Relaxed surfaces of Ti4GeN3 (P63/mmc)

Miller indices refer to the conventional cell with roughly a = 3.0 Å, c = 22.8 Å. A slab's termination, or an adsorbate's site, needn't be the most stable one. Unless it was free, the lattice is the bulk crystal's, which may come from another functional.

A (10-10) slab with H added as an adsorbate (Ge16HN48Ti64), relaxed in r2SCAN with the first 64 atoms held:
129
Lattice="6.0159 0 0 0 22.652 0 0 0 29.4613" pbc="T T F"
Ge 0 16.989 6.149
Ge 3.008 16.989 6.149
Ti 1.504 14.917 7.138
Ti 4.512 14.917 7.138
Ti 1.504 19.061 7.138
Ti 4.512 19.061 7.138
N 0 13.71 7.8
N 3.008 13.71 7.8
N 0 20.268 7.8
N 3.008 20.268 7.8
Ge 1.504 16.989 8.706
Ge 4.512 16.989 8.706
Ti 1.504 12.592 8.81
Ti 4.512 12.592 8.81
Ti 1.504 21.386 8.81
Ti 4.512 21.386 8.81
N 0 0.071 9.523
N 3.008 0.071 9.523
N 0 11.255 9.523
N 3.008 11.255 9.523
Ti 0 14.914 9.603
Ti 3.008 14.914 9.603
Ti 0 19.064 9.603
Ti 3.008 19.064 9.603
Ti 1.504 1.245 10.442
Ti 4.512 1.245 10.442
Ti 1.504 10.081 10.442
Ti 4.512 10.081 10.442
N 1.504 13.768 10.442
N 4.512 13.768 10.442
N 1.504 20.21 10.442
N 4.512 20.21 10.442
N 0 2.442 11.31
N 3.008 2.442 11.31
N 0 8.884 11.31
N 3.008 8.884 11.31
Ti 0 12.571 11.31
Ti 3.008 12.571 11.31
Ge 0 16.989 11.31
Ge 3.008 16.989 11.31
Ti 0 21.407 11.31
Ti 3.008 21.407 11.31
N 1.504 0 12.178
N 4.512 0 12.178
Ti 1.504 3.584 12.178
Ti 4.512 3.584 12.178
Ti 1.504 7.742 12.178
Ti 4.512 7.742 12.178
N 1.504 11.326 12.178
N 4.512 11.326 12.178
Ti 1.504 14.91 12.178
Ti 4.512 14.91 12.178
Ti 1.504 19.068 12.178
Ti 4.512 19.068 12.178
Ti 0 1.245 13.047
Ti 3.008 1.245 13.047
Ge 0 5.663 13.047
Ge 3.008 5.663 13.047
Ti 0 10.081 13.047
Ti 3.008 10.081 13.047
N 0 13.768 13.047
N 3.008 13.768 13.047
N 0 20.21 13.047
N 3.008 20.21 13.047
N 1.504 2.494 13.859
N 4.512 2.495 13.859
N 1.504 8.83 13.861
N 4.512 8.83 13.858
Ti 1.504 12.55 13.866
Ti 4.512 12.548 13.868
Ti 1.504 21.428 13.869
Ti 4.512 21.428 13.869
Ge 1.504 16.989 14.23
Ge 4.512 16.989 14.225
N 0 0.02 14.771
N 3.008 0.02 14.771
Ti 0.001 3.609 14.79
Ti 3.007 3.609 14.79
Ti 0.001 7.721 14.791
Ti 3.007 7.721 14.791
N 3.009 11.306 14.773
N 6.015 11.306 14.773
Ti 0 14.817 14.811
Ti 3.008 14.817 14.811
Ti 0 19.161 14.811
Ti 3.008 19.161 14.811
Ti 1.504 1.304 15.587
Ti 4.512 1.304 15.59
Ti 1.504 10.024 15.6
Ti 4.512 10.017 15.597
Ge 1.504 5.662 15.669
Ge 4.512 5.667 15.666
N 1.504 13.728 15.692
N 4.512 13.728 15.693
N 1.504 20.25 15.693
N 4.512 20.249 15.693
Ti 0.001 12.435 16.39
Ti 3.007 12.435 16.39
Ti 3.009 21.549 16.391
Ti 6.015 21.549 16.391
N 0.002 2.459 16.498
N 3.006 2.459 16.498
N 3.012 8.858 16.506
N 6.012 8.858 16.506
N 1.504 0.007 17.362
N 4.512 0.006 17.362
Ti 1.504 3.624 17.366
Ti 4.512 3.622 17.358
Ti 1.504 7.712 17.365
Ti 4.512 7.722 17.381
N 1.504 11.318 17.356
N 4.512 11.32 17.369
Ti 0 1.293 18.114
Ti 3.008 1.293 18.114
Ti 0 10.032 18.112
Ti 3.008 10.032 18.112
Ge 3.029 5.702 18.361
Ge 5.994 5.702 18.361
N 1.504 8.967 19.045
N 1.504 2.38 19.149
N 4.512 2.375 19.148
N 4.512 8.92 19.187
Ti 3.016 3.559 19.816
Ti 6.007 3.559 19.816
Ti 0.09 7.834 19.979
Ti 2.918 7.834 19.979
Ge 1.504 5.583 20.804
Ge 4.512 5.674 20.857
H 1.504 8.24 21.257

A (10-10) slab with H added as an adsorbate (Ge16HN48Ti64), relaxed in r2SCAN with the first 64 atoms held:
129
Lattice="6.0159 0 0 0 22.652 0 0 0 29.4613" pbc="T T F"
Ge 0 16.989 6.149
Ge 3.008 16.989 6.149
Ti 1.504 14.917 7.138
Ti 4.512 14.917 7.138
Ti 1.504 19.061 7.138
Ti 4.512 19.061 7.138
N 0 13.71 7.8
N 3.008 13.71 7.8
N 0 20.268 7.8
N 3.008 20.268 7.8
Ge 1.504 16.989 8.706
Ge 4.512 16.989 8.706
Ti 1.504 12.592 8.81
Ti 4.512 12.592 8.81
Ti 1.504 21.386 8.81
Ti 4.512 21.386 8.81
N 0 0.071 9.523
N 3.008 0.071 9.523
N 0 11.255 9.523
N 3.008 11.255 9.523
Ti 0 14.914 9.603
Ti 3.008 14.914 9.603
Ti 0 19.064 9.603
Ti 3.008 19.064 9.603
Ti 1.504 1.245 10.442
Ti 4.512 1.245 10.442
Ti 1.504 10.081 10.442
Ti 4.512 10.081 10.442
N 1.504 13.768 10.442
N 4.512 13.768 10.442
N 1.504 20.21 10.442
N 4.512 20.21 10.442
N 0 2.442 11.31
N 3.008 2.442 11.31
N 0 8.884 11.31
N 3.008 8.884 11.31
Ti 0 12.571 11.31
Ti 3.008 12.571 11.31
Ge 0 16.989 11.31
Ge 3.008 16.989 11.31
Ti 0 21.407 11.31
Ti 3.008 21.407 11.31
N 1.504 0 12.178
N 4.512 0 12.178
Ti 1.504 3.584 12.178
Ti 4.512 3.584 12.178
Ti 1.504 7.742 12.178
Ti 4.512 7.742 12.178
N 1.504 11.326 12.178
N 4.512 11.326 12.178
Ti 1.504 14.91 12.178
Ti 4.512 14.91 12.178
Ti 1.504 19.068 12.178
Ti 4.512 19.068 12.178
Ti 0 1.245 13.047
Ti 3.008 1.245 13.047
Ge 0 5.663 13.047
Ge 3.008 5.663 13.047
Ti 0 10.081 13.047
Ti 3.008 10.081 13.047
N 0 13.768 13.047
N 3.008 13.768 13.047
N 0 20.21 13.047
N 3.008 20.21 13.047
N 1.504 2.487 13.857
N 4.512 2.488 13.854
N 1.504 8.839 13.857
N 4.512 8.838 13.854
Ti 1.504 12.551 13.871
Ti 4.512 12.55 13.873
Ti 1.504 21.427 13.871
Ti 4.512 21.428 13.873
Ge 1.504 16.989 14.235
Ge 4.512 16.989 14.237
N 0 0.017 14.774
N 3.008 0.017 14.774
Ti 0.001 3.601 14.778
Ti 3.007 3.601 14.778
Ti 0.001 7.725 14.778
Ti 3.007 7.725 14.778
N 0 11.309 14.774
N 3.008 11.309 14.774
Ti 0 14.814 14.815
Ti 3.008 14.814 14.815
Ti 0 19.164 14.815
Ti 3.008 19.164 14.815
Ti 1.504 1.296 15.594
Ti 4.512 1.298 15.589
Ge 4.512 5.663 15.63
Ti 1.504 10.03 15.594
Ti 4.512 10.028 15.589
Ge 1.504 5.663 15.664
N 1.504 13.723 15.7
N 4.512 13.723 15.701
N 1.504 20.255 15.7
N 4.512 20.255 15.701
Ti 0 12.428 16.399
Ti 3.008 12.428 16.399
Ti 0 21.55 16.399
Ti 3.008 21.55 16.399
N 0.004 2.452 16.489
N 3.004 2.452 16.489
N 0.004 8.874 16.489
N 3.004 8.874 16.489
Ti 1.504 3.618 17.348
Ti 4.512 3.597 17.322
Ti 1.504 7.708 17.348
Ti 4.512 7.728 17.322
N 1.504 0.017 17.375
N 4.512 0.019 17.372
N 1.504 11.309 17.375
N 4.512 11.307 17.372
Ti 0.001 1.316 18.129
Ti 3.006 1.316 18.129
Ti 0.001 10.01 18.129
Ti 3.006 10.01 18.129
Ge 3.034 5.663 18.227
Ge 5.989 5.663 18.227
N 1.504 2.434 19.14
N 1.504 8.892 19.14
N 4.512 2.419 19.155
N 4.512 8.907 19.155
Ti 0.001 3.647 19.8
Ti 3.007 3.647 19.8
Ti 0.001 7.679 19.8
Ti 3.007 7.679 19.8
Ge 4.512 5.663 20.788
Ge 1.504 5.663 21.18
H 1.504 5.663 22.739

A (10-10) slab with H added as an adsorbate (Ge16HN48Ti64), relaxed in r2SCAN with the first 64 atoms held:
129
Lattice="6.0159 0 0 0 22.652 0 0 0 29.4613" pbc="T T F"
Ge 0 16.989 6.149
Ge 3.008 16.989 6.149
Ti 1.504 14.917 7.138
Ti 4.512 14.917 7.138
Ti 1.504 19.061 7.138
Ti 4.512 19.061 7.138
N 0 13.71 7.8
N 3.008 13.71 7.8
N 0 20.268 7.8
N 3.008 20.268 7.8
Ge 1.504 16.989 8.706
Ge 4.512 16.989 8.706
Ti 1.504 12.592 8.81
Ti 4.512 12.592 8.81
Ti 1.504 21.386 8.81
Ti 4.512 21.386 8.81
N 0 0.071 9.523
N 3.008 0.071 9.523
N 0 11.255 9.523
N 3.008 11.255 9.523
Ti 0 14.914 9.603
Ti 3.008 14.914 9.603
Ti 0 19.064 9.603
Ti 3.008 19.064 9.603
Ti 1.504 1.245 10.442
Ti 4.512 1.245 10.442
Ti 1.504 10.081 10.442
Ti 4.512 10.081 10.442
N 1.504 13.768 10.442
N 4.512 13.768 10.442
N 1.504 20.21 10.442
N 4.512 20.21 10.442
N 0 2.442 11.31
N 3.008 2.442 11.31
N 0 8.884 11.31
N 3.008 8.884 11.31
Ti 0 12.571 11.31
Ti 3.008 12.571 11.31
Ge 0 16.989 11.31
Ge 3.008 16.989 11.31
Ti 0 21.407 11.31
Ti 3.008 21.407 11.31
N 1.504 0 12.178
N 4.512 0 12.178
Ti 1.504 3.584 12.178
Ti 4.512 3.584 12.178
Ti 1.504 7.742 12.178
Ti 4.512 7.742 12.178
N 1.504 11.326 12.178
N 4.512 11.326 12.178
Ti 1.504 14.91 12.178
Ti 4.512 14.91 12.178
Ti 1.504 19.068 12.178
Ti 4.512 19.068 12.178
Ti 0 1.245 13.047
Ti 3.008 1.245 13.047
Ge 0 5.663 13.047
Ge 3.008 5.663 13.047
Ti 0 10.081 13.047
Ti 3.008 10.081 13.047
N 0 13.768 13.047
N 3.008 13.768 13.047
N 0 20.21 13.047
N 3.008 20.21 13.047
N 1.503 2.493 13.858
N 4.512 2.493 13.858
N 1.503 8.834 13.858
N 4.513 8.834 13.858
Ti 1.505 12.551 13.869
Ti 4.511 12.551 13.869
Ti 1.503 21.427 13.869
Ti 4.513 21.427 13.869
Ge 1.504 16.989 14.227
Ge 4.512 16.989 14.227
N 0 0.02 14.774
N 3.008 0.018 14.774
Ti 0 3.607 14.79
Ti 3.008 3.604 14.784
Ti 0 7.718 14.789
Ti 3.008 7.722 14.785
N 0 11.308 14.771
N 3.008 11.308 14.772
Ti 0 14.818 14.81
Ti 3.008 14.817 14.811
Ti 0 19.161 14.81
Ti 3.008 19.161 14.811
Ti 1.505 1.304 15.597
Ti 4.511 1.304 15.597
Ti 1.505 10.025 15.59
Ti 4.511 10.025 15.59
Ge 1.505 5.663 15.667
Ge 4.511 5.663 15.667
N 1.504 13.728 15.694
N 4.512 13.728 15.694
N 1.505 20.251 15.693
N 4.511 20.251 15.693
Ti 0 12.434 16.39
Ti 3.008 12.429 16.396
Ti 0 21.545 16.391
Ti 3.008 21.547 16.396
N 0 2.456 16.503
N 3.008 2.464 16.496
N 0 8.876 16.491
N 3.008 8.868 16.499
N 1.504 0.009 17.362
N 4.512 0.009 17.362
Ti 1.504 3.612 17.359
Ti 4.512 3.612 17.359
Ti 1.498 7.714 17.356
Ti 4.518 7.714 17.356
N 1.504 11.319 17.366
N 4.512 11.319 17.366
Ti 0 1.284 18.117
Ti 3.008 1.307 18.122
Ti 0 10.04 18.11
Ti 3.008 10.019 18.128
Ge 3.008 5.655 18.226
Ge 0 5.624 18.385
N 1.513 2.395 19.131
N 4.503 2.395 19.131
N 1.515 8.937 19.15
N 4.501 8.937 19.15
Ti 3.008 3.642 19.8
Ti 3.008 7.681 19.795
Ti 0 7.804 19.83
Ti 0 3.389 20.023
Ge 1.347 5.665 20.828
Ge 4.669 5.665 20.828
H 0 2.543 21.547

A (10-10) slab with N added as an adsorbate (Ge16N49Ti64), relaxed in r2SCAN with the first 64 atoms held:
129
Lattice="6.0159 0 0 0 22.652 0 0 0 29.4613" pbc="T T F"
Ge 0 16.989 6.149
Ge 3.008 16.989 6.149
Ti 1.504 14.917 7.138
Ti 4.512 14.917 7.138
Ti 1.504 19.061 7.138
Ti 4.512 19.061 7.138
N 0 13.71 7.8
N 3.008 13.71 7.8
N 0 20.268 7.8
N 3.008 20.268 7.8
Ge 1.504 16.989 8.706
Ge 4.512 16.989 8.706
Ti 1.504 12.592 8.81
Ti 4.512 12.592 8.81
Ti 1.504 21.386 8.81
Ti 4.512 21.386 8.81
N 0 0.071 9.523
N 3.008 0.071 9.523
N 0 11.255 9.523
N 3.008 11.255 9.523
Ti 0 14.914 9.603
Ti 3.008 14.914 9.603
Ti 0 19.064 9.603
Ti 3.008 19.064 9.603
Ti 1.504 1.245 10.442
Ti 4.512 1.245 10.442
Ti 1.504 10.081 10.442
Ti 4.512 10.081 10.442
N 1.504 13.768 10.442
N 4.512 13.768 10.442
N 1.504 20.21 10.442
N 4.512 20.21 10.442
N 0 2.442 11.31
N 3.008 2.442 11.31
N 0 8.884 11.31
N 3.008 8.884 11.31
Ti 0 12.571 11.31
Ti 3.008 12.571 11.31
Ge 0 16.989 11.31
Ge 3.008 16.989 11.31
Ti 0 21.407 11.31
Ti 3.008 21.407 11.31
N 1.504 0 12.178
N 4.512 0 12.178
Ti 1.504 3.584 12.178
Ti 4.512 3.584 12.178
Ti 1.504 7.742 12.178
Ti 4.512 7.742 12.178
N 1.504 11.326 12.178
N 4.512 11.326 12.178
Ti 1.504 14.91 12.178
Ti 4.512 14.91 12.178
Ti 1.504 19.068 12.178
Ti 4.512 19.068 12.178
Ti 0 1.245 13.047
Ti 3.008 1.245 13.047
Ge 0 5.663 13.047
Ge 3.008 5.663 13.047
Ti 0 10.081 13.047
Ti 3.008 10.081 13.047
N 0 13.768 13.047
N 3.008 13.768 13.047
N 0 20.21 13.047
N 3.008 20.21 13.047
N 1.504 2.497 13.861
N 4.512 2.495 13.856
N 1.504 8.835 13.86
N 4.512 8.834 13.859
Ti 1.504 12.55 13.869
Ti 4.512 12.55 13.87
Ti 1.504 21.427 13.865
Ti 4.512 21.428 13.867
Ge 1.504 16.988 14.229
Ge 4.512 16.988 14.224
N 0 0.02 14.773
N 3.008 0.02 14.773
Ti 3.009 3.604 14.795
Ti 6.015 3.604 14.795
Ti 0 7.72 14.786
Ti 3.008 7.72 14.786
N 0 11.308 14.771
N 3.008 11.308 14.771
Ti 0 14.817 14.811
Ti 3.008 14.817 14.811
Ti 0 19.161 14.811
Ti 3.008 19.161 14.811
Ti 1.504 1.302 15.601
Ti 4.512 1.305 15.593
Ti 1.504 10.025 15.589
Ti 4.512 10.025 15.592
Ge 1.504 5.665 15.672
Ge 4.512 5.659 15.666
N 1.504 13.728 15.694
N 4.512 13.729 15.694
N 1.504 20.246 15.692
N 4.512 20.245 15.693
Ti -0.001 12.433 16.392
Ti 3.008 12.433 16.392
Ti 0.001 21.539 16.387
Ti 3.007 21.539 16.387
N 3.011 2.462 16.503
N 6.013 2.462 16.503
N 0.001 8.872 16.496
N 3.007 8.872 16.496
Ti 4.512 7.713 17.347
N 1.504 0.001 17.355
N 4.512 0 17.366
Ti 1.504 3.621 17.378
Ti 4.512 3.608 17.377
Ti 1.504 7.715 17.353
N 1.504 11.32 17.365
N 4.512 11.32 17.366
Ti 3.015 1.293 18.116
Ti 6.008 1.293 18.116
Ti 0.004 10.033 18.12
Ti 3.004 10.033 18.12
Ge 3.009 5.653 18.329
Ge 6.015 5.653 18.329
N 1.504 2.352 19.07
N 1.504 8.939 19.148
N 4.512 8.947 19.147
N 4.512 2.365 19.169
Ti 3.021 7.764 19.826
Ti 6.003 7.764 19.826
Ti 0.082 3.572 19.903
Ti 2.926 3.572 19.903
Ge 4.512 5.765 20.833
Ge 1.504 5.927 21.081
N 1.504 4.087 21.169

A (10-10) slab with N added as an adsorbate (Ge16N49Ti64), relaxed in r2SCAN with the first 64 atoms held:
129
Lattice="6.0159 0 0 0 22.652 0 0 0 29.4613" pbc="T T F"
Ge 0 16.989 6.149
Ge 3.008 16.989 6.149
Ti 1.504 14.917 7.138
Ti 4.512 14.917 7.138
Ti 1.504 19.061 7.138
Ti 4.512 19.061 7.138
N 0 13.71 7.8
N 3.008 13.71 7.8
N 0 20.268 7.8
N 3.008 20.268 7.8
Ge 1.504 16.989 8.706
Ge 4.512 16.989 8.706
Ti 1.504 12.592 8.81
Ti 4.512 12.592 8.81
Ti 1.504 21.386 8.81
Ti 4.512 21.386 8.81
N 0 0.071 9.523
N 3.008 0.071 9.523
N 0 11.255 9.523
N 3.008 11.255 9.523
Ti 0 14.914 9.603
Ti 3.008 14.914 9.603
Ti 0 19.064 9.603
Ti 3.008 19.064 9.603
Ti 1.504 1.245 10.442
Ti 4.512 1.245 10.442
Ti 1.504 10.081 10.442
Ti 4.512 10.081 10.442
N 1.504 13.768 10.442
N 4.512 13.768 10.442
N 1.504 20.21 10.442
N 4.512 20.21 10.442
N 0 2.442 11.31
N 3.008 2.442 11.31
N 0 8.884 11.31
N 3.008 8.884 11.31
Ti 0 12.571 11.31
Ti 3.008 12.571 11.31
Ge 0 16.989 11.31
Ge 3.008 16.989 11.31
Ti 0 21.407 11.31
Ti 3.008 21.407 11.31
N 1.504 0 12.178
N 4.512 0 12.178
Ti 1.504 3.584 12.178
Ti 4.512 3.584 12.178
Ti 1.504 7.742 12.178
Ti 4.512 7.742 12.178
N 1.504 11.326 12.178
N 4.512 11.326 12.178
Ti 1.504 14.91 12.178
Ti 4.512 14.91 12.178
Ti 1.504 19.068 12.178
Ti 4.512 19.068 12.178
Ti 0 1.245 13.047
Ti 3.008 1.245 13.047
Ge 0 5.663 13.047
Ge 3.008 5.663 13.047
Ti 0 10.081 13.047
Ti 3.008 10.081 13.047
N 0 13.768 13.047
N 3.008 13.768 13.047
N 0 20.21 13.047
N 3.008 20.21 13.047
N 1.503 2.487 13.857
N 4.513 2.487 13.857
N 1.503 8.839 13.857
N 4.513 8.839 13.857
Ti 1.495 12.567 13.872
Ti 4.521 12.567 13.872
Ti 1.495 21.411 13.872
Ti 4.521 21.411 13.872
Ge 1.618 16.989 14.082
Ge 4.398 16.989 14.082
N 0 0.009 14.773
N 3.008 0.005 14.773
Ti 0 3.598 14.786
Ti 3.008 3.599 14.786
Ti 0 7.728 14.786
Ti 3.008 7.727 14.786
N 0 11.317 14.773
N 3.008 11.321 14.773
Ti 3.008 14.781 14.788
Ti 3.008 19.197 14.788
Ti 0 14.947 14.863
Ti 0 19.031 14.863
N 0 16.989 15.243
Ti 1.503 1.284 15.587
Ti 4.513 1.284 15.587
Ti 1.503 10.042 15.587
Ti 4.513 10.042 15.587
Ge 1.503 5.663 15.65
Ge 4.513 5.663 15.65
N 1.493 13.76 15.695
N 4.523 13.76 15.695
N 1.493 20.218 15.695
N 4.523 20.218 15.695
Ti 3.008 12.432 16.402
Ti 0 12.468 16.383
Ti 0 21.51 16.383
Ti 3.008 21.546 16.402
N 0 2.439 16.492
N 3.008 2.442 16.492
N 0 8.887 16.492
N 3.008 8.884 16.492
Ti 1.503 3.599 17.346
Ti 4.513 3.599 17.346
Ti 1.503 7.727 17.346
Ti 4.513 7.727 17.346
N 1.505 11.33 17.366
N 4.511 11.33 17.366
N 1.505 22.648 17.366
N 4.511 22.648 17.366
Ti 0 1.28 18.114
Ti 3.008 1.291 18.119
Ti 0 10.046 18.114
Ti 3.008 10.035 18.119
Ge 0 5.663 18.261
Ge 3.008 5.663 18.252
N 1.505 2.388 19.146
N 4.511 2.388 19.146
N 1.505 8.938 19.146
N 4.511 8.938 19.146
Ti 0 3.583 19.809
Ti 3.008 3.592 19.809
Ti 0 7.743 19.809
Ti 3.008 7.734 19.809
Ge 1.495 5.663 20.802
Ge 4.52 5.663 20.802
